Relaxed structures from a DFT study of these cases:
- W on Ga's site with added H near the interface of amorphous SiO2 on amorphous InGaZnO4 (model 2)
- W on Ga's site near the interface of amorphous SiO2 on amorphous InGaZnO4 (model 2)

They can include metastable forms and reference structures, such as a clean host or a free molecule. Learned potentials proposed many of the starting structures, and made any amorphous part.

A periodic cell (Ga19HIn20O150Si35WZn20), relaxed in r2SCAN:
246
Lattice="11 0 0 0 11 0 0 0 26.7144" pbc="T T T"
In 10.954 9.038 0.032
O 3.438 9.106 0.014
In 8.393 5.849 0.114
Zn 8.995 1.173 0.228
O 6.968 1.488 0.154
Zn 10.689 3.532 0.625
O 7.201 4.004 0.569
O 6.634 6.945 0.702
Zn 5.859 0.209 0.938
O 6.744 9.512 0.901
O 9.709 10.546 0.983
Ga 2.504 10.531 1.052
Zn 2.64 7.593 1.179
O 9.683 7.79 1.236
O 4.19 0.048 1.741
Zn 2.321 2.576 1.734
O 3.926 6.296 1.672
O 9.5 2.414 1.782
O 1.436 9.172 1.779
O 0.985 4.082 2.017
O 1.578 0.862 2.104
O 9.043 5.35 2.102
In 8.458 9.239 2.252
Zn 10.51 0.748 2.443
Zn 10.67 6.584 2.358
In 7.869 3.468 2.596
In 5.697 6.692 2.583
O 3.537 3.375 2.918
O 1.454 6.854 2.943
In 2.825 5.282 3.175
O 6.573 2.026 3.362
Ga 4.53 10.322 3.428
O 7.437 7.685 3.459
O 8.905 10.835 3.543
Ga 1.615 8.608 3.617
O 6.723 5.109 3.679
O 3.513 8.82 3.73
In 0.047 3.644 3.825
Ga 8.452 6.015 3.847
O 6.308 10.222 3.816
Zn 4.801 2.476 4.02
Zn 1.882 0.798 4.152
O 0.171 1.661 4.26
O 3.8 0.699 4.436
Ga 7.337 0.695 4.42
O 9.112 4.087 4.411
O 4.43 6.321 4.398
O 10.029 6.788 4.398
O 0.852 10.03 4.571
O 1.541 4.673 5.087
Zn 6.836 8.701 5.148
Zn 10.066 0.155 5.153
Ga 5.697 5.222 5.376
O 1.787 7.834 5.544
Ga 3.71 7.761 5.454
O 4.548 3.708 5.602
O 8.586 1.354 5.667
In 0.24 6.372 6.059
O 4.994 9.051 6.066
Ga 2.763 3.691 6.165
O 6.638 6.787 6.202
O 8.218 9.613 6.178
O 6.127 1.053 6.279
O 2.465 1.861 6.448
In 8.97 3.257 6.412
Ga 1.032 9.507 6.418
In 4.261 0.165 6.451
O 6.995 4.269 6.479
O 10.966 0.009 6.94
O 3.985 6.633 6.979
O 9.54 5.323 7.105
O 2.618 10.034 7.185
Zn 7.806 0.393 7.308
Zn 6.114 2.749 7.341
Ga 0.907 1.493 7.432
O 10.843 2.98 7.392
Ga 7.736 5.825 7.38
O 10.812 8.335 7.395
Zn 5.479 7.784 7.575
Ga 8.994 8.841 7.615
O 2.808 4.157 7.952
O 1.049 6.103 8.123
O 7.998 2.268 8.217
Ga 2.971 5.997 8.358
Zn 10.931 4.548 8.495
O 8.191 7.401 8.456
O 4.444 0.651 8.604
Zn 3.386 2.474 8.742
O 8.329 10.112 8.871
O 7.362 5.13 9.138
Ga 0.663 7.807 9.132
In 3.377 9.846 9.086
O 1.711 1.519 9.151
O 5.281 3.124 9.15
O 2.584 7.786 9.328
O 5.22 8.573 9.302
O 4.291 5.887 9.771
Ga 8.681 2.731 9.858
Ga 8.831 6.162 9.884
O 0.618 9.578 9.934
Ga 5.74 4.746 9.962
Zn 9.881 10.465 10.036
O 9.732 4.343 10.193
In 5.581 1.292 10.283
O 9.943 1.433 10.314
O 10.42 7.096 10.275
In 7.065 8.917 10.382
Ga 0.729 1.641 10.65
Ga 4.051 7.471 10.727
H 3.304 4.161 10.887
O 3.501 10.288 11.082
O 7.415 2.229 11.175
O 8.009 7.105 11.261
O 3.875 2.005 11.45
O 6.233 10.653 11.401
O 8.863 9.726 11.626
O 6.09 4.852 11.742
O 1.155 3.128 11.792
In 1.652 9.645 11.777
O 5.514 7.957 11.9
Zn 10.654 4.57 12.005
O 0.845 0.556 12.122
O 2.805 7.835 12.115
W 3.048 3.328 12.323
In 9.738 7.912 12.35
In 7.908 0.488 12.417
In 4.606 9.695 12.771
Zn 6.602 3.376 12.869
O 2.526 5.088 12.871
O 10.751 6.203 12.919
In 6.823 6.46 12.864
Zn 1.53 6.794 13.179
O 4.509 3.6 13.464
O 0.492 8.848 13.509
O 6.535 1.624 13.682
In 0.37 1.789 13.693
O 10.127 3.442 13.678
O 7.855 4.75 13.818
O 2.699 10.171 13.835
O 9.379 0.686 13.898
O 8.254 7.64 13.984
O 2.233 2.607 14.415
O 5.739 10.28 14.364
In 3.827 5.335 14.46
O 5.425 6.641 14.48
Si 1.376 9.715 14.601
Si 9.027 4.08 14.716
Si 5.854 0.784 14.909
O 0.428 10.997 15.101
O 2.384 6.599 15.232
Si 9.767 10.937 15.276
O 4.422 1.402 15.396
Si 8.317 8.116 15.522
O 9.132 9.506 15.502
O 8.228 2.958 15.568
Si 3.23 2.411 15.697
O 9.847 4.905 15.873
Si 5.47 7.367 15.95
O 1.602 8.959 16.003
O 3.932 3.914 16.145
O 6.813 8.194 16.147
O 4.187 8.322 16.118
O 6.816 0.874 16.23
Si 2.656 7.783 16.308
O 9.433 0.852 16.546
Si 8.103 1.766 16.63
O 9.079 7.211 16.602
O 5.242 6.071 16.937
O 2.349 2.002 16.971
Si 9.448 5.768 17.191
Si 4.726 4.626 17.442
O 2.508 7.37 17.845
O 5.956 3.737 17.928
O 8.215 5.046 17.968
O 8.087 2.361 18.127
O 0.499 0.683 18.279
O 10.601 6.029 18.293
Si 1.765 1.703 18.44
Si 7.448 3.765 18.593
O 3.658 4.755 18.616
O 1.284 3.075 19.156
O 2.905 0.961 19.336
O 9.876 9.634 19.302
Si 2.556 7.806 19.398
O 3.044 9.324 19.618
Si 10.784 10.976 19.553
Si 10.858 6.44 19.849
O 1.093 7.474 19.976
O 7.44 3.81 20.201
Si 3.795 5.281 20.156
O 3.595 6.871 20.183
O 9.844 1.049 20.33
Si 2.613 10.709 20.343
O 9.652 7.305 20.523
Si 1.241 3.808 20.61
O 0.158 5.023 20.601
O 1.02 10.62 20.554
O 5.271 5.075 20.685
Si 9.279 8.883 20.659
O 2.682 4.462 20.972
O 7.682 8.972 20.976
Si 6.503 4.356 21.411
O 0.973 2.654 21.704
O 7.727 0.478 21.844
Si 9.348 0.522 21.787
O 9.83 9.921 21.842
O 3.312 10.973 21.758
O 5.58 9.861 22.216
Si 7.175 9.968 22.187
O 5.88 3.132 22.259
O 7.257 5.435 22.31
O 9.978 1.465 22.928
Si 4.376 10.667 22.93
Si 0.418 2.192 23.145
O 9.565 4.992 23.39
O 8.746 7.405 23.357
Si 8.209 5.877 23.544
O 4.988 1.022 23.565
Si 5.336 2.593 23.666
O 7.768 9.724 23.68
O 1.333 1.176 24.021
O 0.437 3.47 24.113
O 3.708 9.804 24.113
O 3.948 3.312 24.17
O 0.909 5.982 24.255
Si 8.805 8.674 24.369
Si 10.741 4.871 24.468
O 6.481 2.902 24.776
O 3.209 7.295 24.773
O 10.248 9.176 24.809
O 7.532 5.662 24.962
Si 3.928 8.676 25.256
Si 2.027 6.351 25.367
O 5.531 8.445 25.395
Si 1.15 1.271 25.645
Si 3.438 3.498 25.698
O 8.092 8.225 25.777
O 2.718 4.93 25.883
O 10.203 4.886 26.017
O 10.739 1.867 26.164
O 2.351 2.34 26.223
O 1.445 10.806 26.246
Si 6.355 2.957 26.398
Si 6.662 8.299 26.522
O 1.276 7.147 26.558
O 4.734 3.176 26.66

A periodic cell (Ga19HIn20O150Si35WZn20, charge +3, net moment 1 μB), relaxed in r2SCAN:
246
Lattice="11 0 0 0 11 0 0 0 26.7144" pbc="T T T"
O 3.462 9.127 -0.003
In 8.429 5.851 0.087
O 7.009 1.46 0.153
Zn 10.735 3.541 0.642
O 7.272 3.961 0.582
O 6.665 6.934 0.689
O 9.642 10.51 0.826
Zn 5.819 0.182 0.867
O 6.695 9.488 0.877
Ga 2.523 10.517 1.041
Zn 2.693 7.586 1.14
O 9.729 7.777 1.199
Zn 2.397 2.556 1.693
O 3.949 6.27 1.661
O 4.173 0.098 1.772
O 1.447 9.178 1.762
O 1.077 4.085 2.026
O 9.751 2.476 2.064
O 9.095 5.36 2.091
In 8.451 9.198 2.136
Zn 10.515 0.626 2.203
O 1.511 0.881 2.159
Zn 10.73 6.575 2.309
In 5.732 6.668 2.549
In 7.948 3.498 2.594
O 1.495 6.845 2.928
O 3.553 3.315 2.97
In 2.833 5.24 3.134
O 6.635 2.074 3.365
O 7.476 7.706 3.412
O 9.034 10.811 3.422
Ga 4.584 10.355 3.458
Ga 1.658 8.589 3.579
In 0.049 3.473 3.728
O 6.803 5.132 3.677
O 3.559 8.842 3.705
Ga 8.516 6.049 3.822
O 6.387 10.269 3.785
Zn 1.933 0.716 4.087
Zn 4.847 2.455 4.063
Ga 7.491 0.708 4.249
O 9.199 4.106 4.422
O 4.493 6.323 4.362
O 10.067 6.85 4.38
O 3.843 0.679 4.531
O 0.864 10.001 4.526
O 0.491 1.788 4.829
O 1.585 4.681 5.072
Zn 6.938 8.719 5.1
Zn 9.985 10.861 5.173
Ga 5.772 5.267 5.36
Ga 3.783 7.77 5.396
O 1.854 7.825 5.521
O 8.634 1.32 5.594
O 4.639 3.743 5.607
In 0.292 6.336 5.981
O 5.085 9.068 5.991
O 8.401 9.607 6.086
Ga 2.862 3.796 6.152
O 6.743 6.834 6.165
In 8.971 3.259 6.379
Ga 1.113 9.48 6.374
O 6.152 1.077 6.462
O 7.044 4.311 6.488
In 4.36 0.099 6.562
Ga 0.81 1.625 6.742
O 2.63 1.987 6.658
O 4.091 6.651 6.925
O 0.034 10.973 6.902
O 9.607 5.312 7.042
O 2.675 10.012 7.177
Zn 7.861 0.435 7.299
Zn 6.109 2.82 7.343
Ga 7.838 5.875 7.343
O 10.902 8.362 7.397
O 10.788 2.932 7.462
Zn 5.547 7.851 7.516
Ga 9.099 8.868 7.592
O 2.865 4.296 7.938
O 1.036 6.113 8.056
O 8.046 2.298 8.206
Ga 2.974 6.133 8.266
Zn 10.982 4.543 8.443
O 8.37 7.397 8.424
Zn 3.281 2.539 8.644
O 4.352 0.699 8.706
O 8.431 10.143 8.818
O 7.456 5.173 9.103
Ga 0.714 7.776 9.098
O 5.272 3.193 9.153
O 2.612 7.791 9.209
In 2.631 10.5 9.173
O 1.781 1.456 9.328
O 5.489 8.457 9.267
Ga 8.748 2.737 9.837
O 4.347 5.955 9.801
Ga 5.875 4.775 9.927
Ga 8.912 6.196 9.887
O 0.72 9.601 9.934
Zn 9.932 10.486 10.059
In 5.587 1.388 10.249
O 9.802 4.357 10.174
O 10.503 7.14 10.332
H 3.78 5.373 10.413
In 7.145 8.948 10.415
O 9.938 1.437 10.463
Ga 4.117 7.908 10.524
Ga 0.742 1.603 10.769
O 3.516 9.825 10.96
O 7.418 2.29 11.11
O 3.142 4.249 11.109
O 8.051 7.088 11.264
O 6.247 10.75 11.333
O 8.863 9.737 11.598
O 3.936 1.683 11.747
O 6.096 4.9 11.707
O 5.569 8.124 11.901
In 1.658 9.355 11.891
O 1.091 3.022 12.002
Zn 10.694 4.493 12.008
O 2.859 7.527 11.986
O 0.928 0.393 12.145
In 7.903 0.565 12.381
In 9.744 7.874 12.384
W 3.148 3.12 12.456
In 4.685 9.865 12.749
Zn 6.586 3.493 12.904
In 6.749 6.531 12.853
O 10.719 6.104 12.976
O 4.437 3.803 13.445
In 3.208 6.138 13.48
O 0.357 8.812 13.528
In 0.35 1.726 13.678
O 6.565 1.755 13.664
O 10.165 3.466 13.811
O 7.857 4.796 13.809
O 2.658 9.949 13.814
O 9.358 0.712 13.855
O 8.258 7.617 13.959
O 2.272 2.604 14.31
O 5.164 6.593 14.261
O 5.855 10.4 14.291
Si 1.287 9.646 14.612
Si 8.992 4.124 14.734
Zn 0.338 6.002 14.719
Si 5.87 0.898 14.883
O 0.368 10.961 15.079
O 4.372 1.393 15.259
Si 9.694 10.951 15.255
O 2.048 6.437 15.398
Si 8.15 8.163 15.479
O 8.95 9.568 15.456
Si 3.241 2.455 15.685
O 8.248 3.092 15.696
O 9.869 5.123 15.813
Si 5.289 7.234 15.763
O 3.97 8.151 15.934
O 6.594 8.161 15.901
O 1.441 8.889 16.018
O 6.786 0.996 16.221
O 3.942 3.837 16.153
Si 2.478 7.699 16.368
O 9.405 0.9 16.503
O 8.889 7.297 16.62
Si 8.092 1.825 16.681
O 5.284 6.026 16.825
O 2.256 1.944 16.851
Si 9.367 5.899 17.242
Si 4.716 4.607 17.359
O 5.96 3.76 17.929
O 2.451 7.405 17.918
O 8.239 5.024 17.953
O 0.464 0.659 18.247
O 8.082 2.361 18.188
O 10.575 6.198 18.255
Si 1.735 1.68 18.366
Si 7.426 3.776 18.62
O 3.676 4.825 18.557
O 1.262 3.054 19.09
O 2.892 0.956 19.258
O 9.877 9.63 19.308
Si 2.55 7.829 19.479
Si 10.774 10.982 19.55
O 3.049 9.341 19.675
Si 10.848 6.48 19.859
Si 3.793 5.287 20.112
O 1.086 7.493 20.058
O 7.455 3.857 20.22
O 3.603 6.878 20.212
O 9.826 1.053 20.322
Si 2.611 10.756 20.332
Si 1.221 3.804 20.538
O 0.122 5.011 20.502
O 9.626 7.31 20.539
O 1.018 10.67 20.555
O 5.246 5.048 20.688
Si 9.264 8.893 20.664
O 2.655 4.462 20.894
O 7.667 8.987 20.973
Si 6.489 4.371 21.419
O 3.313 0.064 21.745
O 0.952 2.684 21.678
Si 9.336 0.53 21.78
O 9.816 9.929 21.848
O 7.716 0.494 21.856
O 5.559 9.879 22.201
Si 7.154 9.984 22.173
O 5.902 3.128 22.271
O 7.227 5.453 22.331
O 9.98 1.463 22.929
Si 4.365 10.697 22.909
Si 0.418 2.198 23.114
O 9.55 4.979 23.41
O 8.753 7.401 23.362
Si 8.199 5.879 23.544
O 4.999 1.02 23.599
Si 5.358 2.587 23.668
O 7.739 9.725 23.677
O 1.327 1.185 24.026
O 0.431 3.447 24.131
O 3.692 9.82 24.093
O 3.974 3.311 24.191
O 0.905 5.967 24.264
Si 8.797 8.688 24.34
Si 10.74 4.853 24.466
O 6.506 2.893 24.79
O 3.196 7.304 24.766
O 10.241 9.211 24.773
O 7.53 5.671 24.974
Si 3.925 8.686 25.217
Si 2.036 6.337 25.354
O 5.522 8.417 25.363
Si 1.147 1.292 25.636
Si 3.465 3.503 25.707
O 8.104 8.247 25.774
O 2.74 4.933 25.899
O 10.224 4.864 26.036
O 10.72 1.861 26.206
O 2.35 2.353 26.256
O 1.435 10.839 26.28
Si 6.385 2.946 26.401
Si 6.655 8.275 26.478
O 1.294 7.138 26.561
Zn 8.965 1.065 26.66
O 4.76 3.161 26.687
In 10.991 8.987 26.663

A periodic cell (Ga19HIn20O150Si35WZn20, charge +1, net moment 1 μB), relaxed in r2SCAN:
246
Lattice="11 0 0 0 11 0 0 0 26.7144" pbc="T T T"
In 0.004 9.071 0.004
O 3.483 9.147 0.019
In 8.429 5.88 0.088
Zn 9.039 1.211 0.231
O 7.005 1.527 0.197
Zn 10.734 3.569 0.595
O 7.233 4.041 0.579
O 6.668 6.97 0.696
Zn 5.88 0.225 0.922
O 6.774 9.535 0.894
O 9.756 10.578 0.97
Ga 2.549 10.565 1.062
Zn 2.691 7.621 1.151
O 9.736 7.819 1.22
O 3.958 6.306 1.649
Zn 2.379 2.587 1.702
O 4.233 0.079 1.774
O 9.568 2.454 1.807
O 1.475 9.198 1.766
O 1.039 4.111 1.994
O 1.643 0.884 2.15
O 9.091 5.384 2.089
In 8.502 9.249 2.203
Zn 10.721 6.609 2.327
Zn 10.599 0.751 2.419
In 7.905 3.502 2.582
In 5.736 6.694 2.559
O 1.494 6.875 2.936
O 3.545 3.368 2.955
In 2.851 5.29 3.137
O 6.618 2.061 3.378
O 7.476 7.713 3.432
Ga 4.571 10.355 3.463
O 8.968 10.832 3.509
Ga 1.661 8.636 3.586
O 6.771 5.134 3.673
O 3.556 8.841 3.716
In 0.061 3.632 3.758
Ga 8.49 6.05 3.824
O 6.357 10.248 3.829
Zn 4.837 2.479 4.044
Zn 1.948 0.874 4.245
Ga 7.436 0.696 4.326
O 0.188 1.671 4.264
O 9.157 4.103 4.391
O 4.474 6.336 4.353
O 10.063 6.817 4.385
O 3.88 0.703 4.522
O 0.887 10.047 4.545
Zn 10.092 0.159 5.136
O 1.536 4.69 5.055
Zn 6.898 8.716 5.136
Ga 5.717 5.254 5.381
Ga 3.755 7.767 5.416
O 1.834 7.84 5.53
O 8.587 1.36 5.638
O 4.567 3.738 5.586
In 0.28 6.374 6.02
O 5.026 9.061 6.035
Ga 2.78 3.712 6.13
O 6.705 6.819 6.166
O 8.279 9.631 6.164
O 2.38 1.901 6.329
In 8.984 3.269 6.378
Ga 1.06 9.509 6.363
O 6.152 1.058 6.461
O 7.025 4.299 6.467
In 4.344 0.124 6.56
O 10.976 0.009 6.923
O 4.071 6.59 6.902
O 9.589 5.314 7.031
O 2.613 10.103 7.138
Zn 7.868 0.407 7.322
Ga 7.805 5.864 7.346
Ga 0.89 1.527 7.367
Zn 6.176 2.785 7.374
O 10.827 2.985 7.417
O 10.877 8.353 7.371
Zn 5.507 7.81 7.537
Ga 9.069 8.873 7.601
O 2.81 4.208 7.899
O 1.053 6.097 8.084
O 8.094 2.298 8.2
Ga 3.007 6.079 8.303
O 8.362 7.385 8.406
Zn 10.933 4.57 8.468
O 4.271 0.788 8.71
Zn 3.362 2.662 8.899
O 8.434 10.126 8.864
O 5.4 3.2 9.124
O 7.422 5.188 9.103
Ga 0.718 7.779 9.09
O 2.61 7.869 9.118
O 1.663 1.41 9.15
In 2.7 10.381 9.158
O 5.454 8.477 9.259
O 4.261 5.946 9.776
Ga 8.72 2.745 9.858
Ga 5.785 4.857 9.912
Ga 8.876 6.202 9.887
O 0.712 9.603 9.905
Zn 9.932 10.476 10.097
O 9.78 4.367 10.175
O 10.483 7.146 10.31
O 9.96 1.447 10.389
In 5.492 1.451 10.365
In 7.109 8.956 10.416
H 3.429 4.646 10.507
Ga 4.096 7.807 10.533
Ga 0.757 1.607 10.737
O 3.307 3.684 10.7
O 3.509 9.787 10.941
O 7.442 2.295 11.163
O 8.021 7.103 11.257
O 6.267 10.764 11.295
O 8.86 9.73 11.624
O 6.093 4.902 11.69
O 3.924 1.483 11.834
O 2.768 7.5 11.922
O 5.535 8.157 11.899
In 1.652 9.32 11.873
O 1.101 3.007 11.952
Zn 10.737 4.467 12.004
O 0.903 0.363 12.079
In 7.903 0.536 12.396
In 9.724 7.859 12.376
W 3.229 3.113 12.575
In 4.657 9.998 12.688
In 6.683 6.543 12.835
Zn 6.669 3.47 12.861
O 10.681 6.085 12.955
In 3.071 5.92 13.27
O 4.65 3.519 13.476
O 0.336 8.799 13.52
In 0.397 1.702 13.639
O 6.643 1.722 13.704
O 9.39 0.715 13.844
O 10.223 3.454 13.845
O 7.893 4.772 13.79
O 2.638 9.95 13.793
O 8.242 7.592 13.941
O 5.09 6.527 14.206
O 5.871 10.376 14.262
O 2.298 2.509 14.362
Si 1.282 9.62 14.595
Si 9.019 4.111 14.726
Zn 0.365 5.971 14.67
Si 5.913 0.859 14.892
O 0.374 10.936 15.073
Si 9.704 10.938 15.237
O 4.42 1.317 15.334
O 2.027 6.388 15.404
Si 8.117 8.156 15.448
O 8.91 9.573 15.426
Si 3.272 2.378 15.707
O 8.281 3.083 15.707
Si 5.247 7.182 15.682
O 9.867 5.138 15.808
O 6.556 8.116 15.844
O 3.956 8.117 15.931
O 1.435 8.861 16
O 6.831 0.955 16.237
O 3.957 3.773 16.163
Si 2.462 7.654 16.333
O 9.436 0.879 16.503
O 8.859 7.316 16.615
Si 8.126 1.809 16.678
O 5.288 5.989 16.776
O 2.29 1.888 16.886
Si 9.359 5.918 17.218
Si 4.731 4.583 17.331
O 5.976 3.748 17.93
O 8.248 5.029 17.948
O 2.433 7.399 17.901
O 8.108 2.358 18.187
O 0.478 0.644 18.274
O 10.554 6.228 18.25
Si 1.75 1.665 18.386
O 3.701 4.816 18.542
Si 7.445 3.774 18.606
O 1.272 3.052 19.083
O 2.896 0.959 19.305
O 9.878 9.627 19.334
Si 2.549 7.826 19.45
Si 10.784 10.973 19.572
O 3.05 9.338 19.669
Si 10.849 6.49 19.848
Si 3.81 5.291 20.088
O 1.091 7.498 20.054
O 7.47 3.867 20.21
O 3.608 6.881 20.186
O 9.841 1.052 20.338
Si 2.615 10.74 20.352
Si 1.235 3.811 20.524
O 0.135 5.017 20.481
O 9.637 7.312 20.562
O 1.023 10.649 20.58
O 5.259 5.066 20.685
Si 9.274 8.894 20.695
O 2.67 4.47 20.875
O 7.678 8.996 21.006
Si 6.513 4.397 21.409
O 0.967 2.693 21.665
O 3.32 0.039 21.762
Si 9.358 0.542 21.803
O 7.737 0.507 21.875
O 9.829 9.936 21.873
O 5.58 9.901 22.23
Si 7.175 10.001 22.207
O 5.934 3.163 22.277
O 7.256 5.492 22.306
O 10.008 1.486 22.934
Si 4.38 10.718 22.931
Si 0.444 2.228 23.115
O 9.581 5.027 23.375
O 8.775 7.44 23.363
Si 8.223 5.914 23.53
O 5.001 1.063 23.582
Si 5.373 2.627 23.673
O 7.763 9.749 23.705
O 1.369 1.224 24.011
O 0.46 3.502 24.095
O 3.718 9.853 24.122
O 3.993 3.363 24.18
O 0.932 6.019 24.246
Si 10.764 4.904 24.443
Si 8.827 8.711 24.366
O 6.514 2.916 24.798
O 3.233 7.337 24.776
O 10.267 9.227 24.805
O 7.553 5.688 24.953
Si 3.954 8.718 25.249
Si 2.05 6.385 25.355
O 5.557 8.475 25.388
Si 1.189 1.312 25.631
Si 3.474 3.544 25.699
O 8.129 8.244 25.784
O 2.742 4.97 25.886
O 10.233 4.919 26.002
O 10.778 1.901 26.168
O 2.386 2.382 26.23
O 1.488 10.855 26.257
Si 6.383 2.988 26.412
Si 6.69 8.323 26.508
O 1.304 7.181 26.554
O 4.761 3.217 26.68

A periodic cell (Ga19HIn20O150Si35WZn20, charge +2), relaxed in r2SCAN:
246
Lattice="11 0 0 0 11 0 0 0 26.7144" pbc="T T T"
O 3.466 9.129 0.004
In 8.425 5.854 0.079
Zn 8.976 1.191 0.157
O 6.959 1.497 0.196
Zn 10.7 3.534 0.631
O 7.235 4.003 0.59
O 6.671 6.949 0.682
Zn 5.804 0.188 0.875
O 6.694 9.5 0.878
O 9.656 10.512 0.85
Ga 2.516 10.521 1.047
Zn 2.694 7.586 1.138
O 9.729 7.773 1.2
Zn 2.353 2.568 1.677
O 3.966 6.276 1.65
O 4.161 0.095 1.783
O 9.58 2.367 1.848
O 1.445 9.178 1.766
O 1.004 4.059 2.037
O 9.102 5.347 2.073
In 8.459 9.213 2.137
O 1.501 0.883 2.169
Zn 10.525 0.612 2.265
Zn 10.749 6.552 2.276
In 5.75 6.679 2.542
In 7.94 3.484 2.585
O 1.515 6.836 2.905
O 3.513 3.317 2.957
In 2.879 5.263 3.154
O 6.624 2.079 3.393
O 7.493 7.71 3.407
O 9.026 10.822 3.441
Ga 4.585 10.354 3.468
Ga 1.658 8.582 3.579
O 6.819 5.138 3.672
O 3.558 8.842 3.705
In 0.14 3.545 3.839
Ga 8.527 6.05 3.792
O 6.389 10.267 3.785
Zn 4.826 2.46 4.045
Zn 1.938 0.714 4.097
Ga 7.47 0.713 4.289
O 9.214 4.042 4.378
O 4.51 6.34 4.35
O 10.097 6.796 4.358
O 3.846 0.682 4.532
O 0.859 9.998 4.521
O 0.501 1.786 4.833
O 1.608 4.702 5.083
Zn 6.939 8.714 5.106
Zn 9.971 10.841 5.195
Ga 5.781 5.266 5.357
Ga 3.789 7.782 5.4
O 1.856 7.824 5.508
O 8.638 1.306 5.619
O 4.627 3.765 5.557
In 0.281 6.367 6.019
O 5.089 9.077 5.992
O 8.425 9.578 6.067
Ga 2.881 3.793 6.168
O 6.738 6.829 6.16
In 8.979 3.255 6.369
Ga 1.119 9.482 6.372
O 6.17 1.069 6.457
O 7.044 4.298 6.475
In 4.357 0.129 6.58
O 2.65 1.986 6.649
Ga 0.835 1.618 6.776
O 4.087 6.649 6.913
O 0.042 10.973 6.904
O 9.598 5.311 7.013
O 2.68 10.018 7.165
Zn 7.874 0.442 7.335
Ga 7.832 5.87 7.343
Zn 6.161 2.799 7.387
O 10.822 2.972 7.405
O 10.904 8.346 7.373
Zn 5.541 7.85 7.52
Ga 9.098 8.861 7.596
O 2.894 4.305 7.936
O 1.029 6.097 8.066
O 8.078 2.317 8.2
Ga 2.978 6.141 8.27
O 8.375 7.388 8.414
Zn 10.944 4.546 8.464
O 4.339 0.72 8.715
Zn 3.283 2.578 8.714
O 8.436 10.147 8.803
O 7.444 5.176 9.089
Ga 0.711 7.774 9.107
O 5.306 3.174 9.153
O 2.605 7.796 9.179
In 2.619 10.51 9.168
O 1.742 1.465 9.267
O 5.474 8.441 9.268
O 4.326 5.947 9.81
Ga 8.73 2.742 9.861
Ga 5.866 4.772 9.932
Ga 8.891 6.197 9.905
O 0.708 9.6 9.903
Zn 9.93 10.496 10.067
O 9.79 4.364 10.174
In 5.509 1.388 10.331
O 10.491 7.139 10.328
O 9.943 1.448 10.428
H 3.779 5.305 10.385
In 7.112 8.944 10.44
Ga 4.085 7.915 10.546
Ga 0.749 1.622 10.751
O 3.511 9.839 10.933
O 3.317 4.025 10.959
O 7.408 2.274 11.123
O 8.029 7.099 11.266
O 6.238 10.743 11.342
O 8.857 9.736 11.588
O 6.168 4.895 11.688
O 3.853 1.541 11.812
O 5.552 8.142 11.898
In 1.647 9.358 11.881
O 1.108 3.024 11.971
Zn 10.75 4.493 12.024
O 2.82 7.566 11.971
O 0.883 0.378 12.104
In 7.897 0.541 12.393
In 9.725 7.878 12.394
W 3.219 3.116 12.475
In 4.644 9.874 12.76
Zn 6.651 3.476 12.905
In 6.703 6.533 12.863
O 10.658 6.102 12.983
O 4.622 3.602 13.392
In 3.031 5.977 13.377
O 0.349 8.814 13.536
In 0.38 1.722 13.656
O 6.614 1.72 13.687
O 9.37 0.709 13.847
O 10.196 3.459 13.834
O 7.877 4.789 13.817
O 2.644 9.981 13.804
O 8.234 7.625 13.948
O 5.104 6.569 14.222
O 2.318 2.548 14.303
O 5.864 10.373 14.284
Si 1.287 9.649 14.612
Si 9.011 4.12 14.741
Zn 0.356 5.997 14.698
Si 5.897 0.864 14.892
O 0.37 10.966 15.073
Si 9.697 10.948 15.245
O 4.404 1.344 15.3
O 1.991 6.428 15.481
Si 8.121 8.166 15.469
O 8.93 9.573 15.45
Si 3.268 2.415 15.681
O 8.262 3.086 15.704
Si 5.253 7.208 15.708
O 9.868 5.127 15.822
O 3.953 8.137 15.941
O 6.563 8.14 15.873
O 1.451 8.919 16.027
O 3.964 3.801 16.141
O 6.814 0.965 16.233
Si 2.458 7.7 16.38
O 9.423 0.893 16.504
O 8.862 7.303 16.616
Si 8.11 1.815 16.682
O 5.289 6.009 16.79
O 2.275 1.922 16.854
Si 9.363 5.912 17.234
Si 4.726 4.599 17.332
O 5.967 3.761 17.932
O 2.445 7.458 17.944
O 8.252 5.027 17.968
O 8.09 2.358 18.189
O 0.476 0.647 18.251
O 10.565 6.23 18.256
Si 1.746 1.672 18.362
O 3.683 4.83 18.533
Si 7.434 3.774 18.615
O 1.261 3.049 19.076
O 2.895 0.959 19.274
O 9.885 9.629 19.317
Si 2.553 7.84 19.503
Si 10.78 10.983 19.554
O 3.059 9.345 19.741
Si 10.848 6.489 19.857
Si 3.796 5.285 20.087
O 1.09 7.492 20.088
O 7.458 3.846 20.22
O 3.609 6.874 20.214
O 9.826 1.054 20.318
Si 2.611 10.77 20.358
Si 1.221 3.805 20.519
O 0.12 5.011 20.486
O 9.626 7.315 20.551
O 1.016 10.682 20.573
O 5.244 5.034 20.674
Si 9.265 8.897 20.67
O 2.655 4.462 20.87
O 7.666 9.001 20.974
Si 6.488 4.367 21.41
O 0.959 2.687 21.664
O 3.31 0.099 21.77
Si 9.341 0.539 21.781
O 7.721 0.508 21.859
O 9.814 9.935 21.855
O 5.559 9.906 22.205
Si 7.156 9.999 22.175
O 5.904 3.134 22.281
O 7.22 5.459 22.321
O 9.993 1.473 22.922
Si 4.367 10.719 22.924
Si 0.429 2.21 23.105
O 9.543 4.99 23.399
O 8.741 7.411 23.352
Si 8.191 5.889 23.533
O 5.001 1.036 23.623
Si 5.355 2.606 23.681
O 7.74 9.734 23.676
O 1.345 1.203 24.016
O 0.444 3.473 24.105
O 3.696 9.832 24.1
O 3.966 3.331 24.191
O 0.891 5.993 24.255
Si 8.8 8.695 24.334
Si 10.736 4.866 24.453
O 6.491 2.917 24.809
O 3.191 7.317 24.765
O 10.256 9.188 24.76
O 7.524 5.685 24.964
Si 3.926 8.694 25.222
Si 2.021 6.357 25.348
O 5.523 8.423 25.362
Si 1.153 1.299 25.628
Si 3.451 3.524 25.705
O 8.108 8.262 25.771
O 2.716 4.948 25.892
O 10.22 4.875 26.021
O 10.739 1.877 26.178
O 2.354 2.362 26.254
O 1.447 10.845 26.274
Si 6.356 2.973 26.421
Si 6.66 8.292 26.476
O 1.288 7.153 26.561
O 4.735 3.204 26.695
In 10.975 9.007 26.667
